Relaxed structures: Im-3m K(100) on I4/mmm Ba2ZrS4(001)

4 cells of K(100) on 5 of Ba2ZrS4(001), with [010] along [2-10]; the film is strained by +4.5% and +4.5% in the plane and −5.9% along its normal. The learned potential PET-MAD placed the film on the substrate, for up to three pairs of terminations. DFT then relaxed up to 6 Å on each side of the interface, with the rest of the substrate held and the rest of the film rigid, and the same atoms of each slab alone.

The interface (Ba30K20S60Zr15), relaxed in r2SCAN+rVV10:
125
Lattice="4.9585 9.917 0 -9.917 4.9585 0 0 0 46.08" pbc="T T F"
S -4.964 4.953 6.533
S -0.006 4.953 6.533
S -4.964 9.911 6.533
S -0.006 9.911 6.533
S 4.952 9.911 6.533
Ba -2.472 2.478 6.967
Ba -7.431 7.436 6.967
Ba -2.472 7.436 6.967
Ba 2.486 7.436 6.967
Ba -2.472 12.395 6.967
S -4.952 2.477 9.106
S 0.006 2.477 9.106
Zr -9.914 4.956 9.07
S -7.437 4.956 9.105
Zr -4.955 4.956 9.07
S -2.478 4.956 9.105
Zr 0.003 4.956 9.07
S -4.952 7.435 9.106
S 0.006 7.435 9.106
S -7.437 9.915 9.105
Zr -4.955 9.915 9.07
S -2.478 9.915 9.105
Zr 0.003 9.915 9.07
S 2.48 9.915 9.105
S -4.952 12.393 9.106
Ba -2.479 2.479 11.342
Ba -7.438 7.438 11.342
Ba -2.479 7.438 11.342
Ba 2.479 7.438 11.342
Ba -2.479 12.396 11.342
S 0 0 11.685
S -4.958 4.958 11.685
S 0 4.958 11.685
S -4.958 9.917 11.685
S 0 9.917 11.685
S -2.479 2.479 14.408
S -7.438 7.438 14.408
S -2.479 7.438 14.408
S 2.479 7.438 14.408
S -2.479 12.396 14.408
Ba 0 0 14.751
Ba -4.958 4.958 14.751
Ba 0 4.958 14.751
Ba -4.958 9.917 14.751
Ba 0 9.917 14.751
S -4.958 2.479 16.987
Zr -2.479 2.479 16.987
S 0 2.479 16.987
S -7.438 4.958 16.987
S -2.479 4.958 16.987
S 2.479 4.958 16.987
Zr -7.438 7.438 16.987
S -4.959 7.438 16.987
Zr -2.479 7.438 16.987
S 0 7.438 16.987
Zr 2.479 7.438 16.987
S -2.479 9.917 16.987
S 2.479 9.917 16.987
S -4.958 12.396 16.987
Zr -2.479 12.396 16.987
Ba 0 0 19.224
Ba -4.958 4.958 19.224
Ba 0 4.958 19.224
Ba -4.958 9.917 19.224
Ba 0 9.917 19.224
S -2.479 2.479 19.567
S -7.438 7.438 19.567
S -2.479 7.438 19.567
S 2.479 7.438 19.567
S -2.479 12.396 19.567
S 0 0 22.29
S -4.958 4.958 22.29
S 0 4.958 22.29
S -4.958 9.917 22.29
S 0 9.917 22.29
Ba -2.479 2.479 22.633
Ba -7.438 7.438 22.633
Ba -2.479 7.438 22.633
Ba 2.479 7.438 22.633
Ba -2.479 12.396 22.633
S 0.008 2.477 24.847
Zr -4.936 4.953 24.842
Zr 0 4.958 24.836
Zr -4.981 9.922 24.84
Zr -0.005 9.926 24.827
S 2.479 9.916 24.849
Zr -4.953 14.865 24.829
S -4.947 2.486 24.896
S -7.418 4.932 24.891
S -2.472 4.966 24.916
S 2.473 4.952 24.913
S -4.961 7.437 24.94
S -0.011 7.44 24.853
S -2.499 9.941 24.883
S -4.969 12.389 24.903
Ba -2.424 2.421 26.841
Ba -7.471 7.343 26.84
Ba -2.46 7.538 26.842
Ba 2.42 7.498 26.842
Ba -2.472 12.391 26.892
S 0.012 0.034 27.479
S -0.026 9.888 27.478
S 0.013 4.952 27.553
S -4.87 4.909 27.672
S -5.03 9.956 27.674
K 2.245 4.755 29.735
K -2.194 5.153 29.744
K 0.299 11.032 30.202
K -5.212 13.72 30.191
K -6.05 5.256 30.676
K -3.818 9.6 30.669
K -0.879 2.364 32.472
K 0.948 7.503 32.492
K -2.448 6.17 34.594
K -7.406 8.649 34.594
K 0.031 11.128 34.594
K -4.927 13.607 34.594
K -1.207 2.446 37.085
K -6.166 4.925 37.085
K 1.272 7.404 37.085
K -3.686 9.883 37.085
K -2.447 6.168 39.577
K -7.405 8.648 39.577
K 0.033 11.127 39.577
K -4.926 13.606 39.577

The strained slab of Im-3m K(100) alone (K20), relaxed in r2SCAN+rVV10:
20
Lattice="4.9585 9.917 0 -9.917 4.9585 0 0 0 23.04" pbc="T T F"
K -2.447 6.178 6.611
K -7.365 8.626 6.571
K 0.063 11.126 6.574
K -4.911 13.62 6.579
K -1.197 2.449 9.063
K -6.168 4.919 9.072
K 1.283 7.4 9.057
K -3.675 9.895 9.062
K -2.449 6.167 11.485
K -7.407 8.646 11.485
K 0.031 11.125 11.485
K -4.928 13.604 11.485
K -1.208 2.443 13.977
K -6.166 4.922 13.977
K 1.271 7.401 13.977
K -3.687 9.88 13.977
K -2.447 6.165 16.469
K -7.406 8.645 16.469
K 0.032 11.124 16.469
K -4.927 13.603 16.469
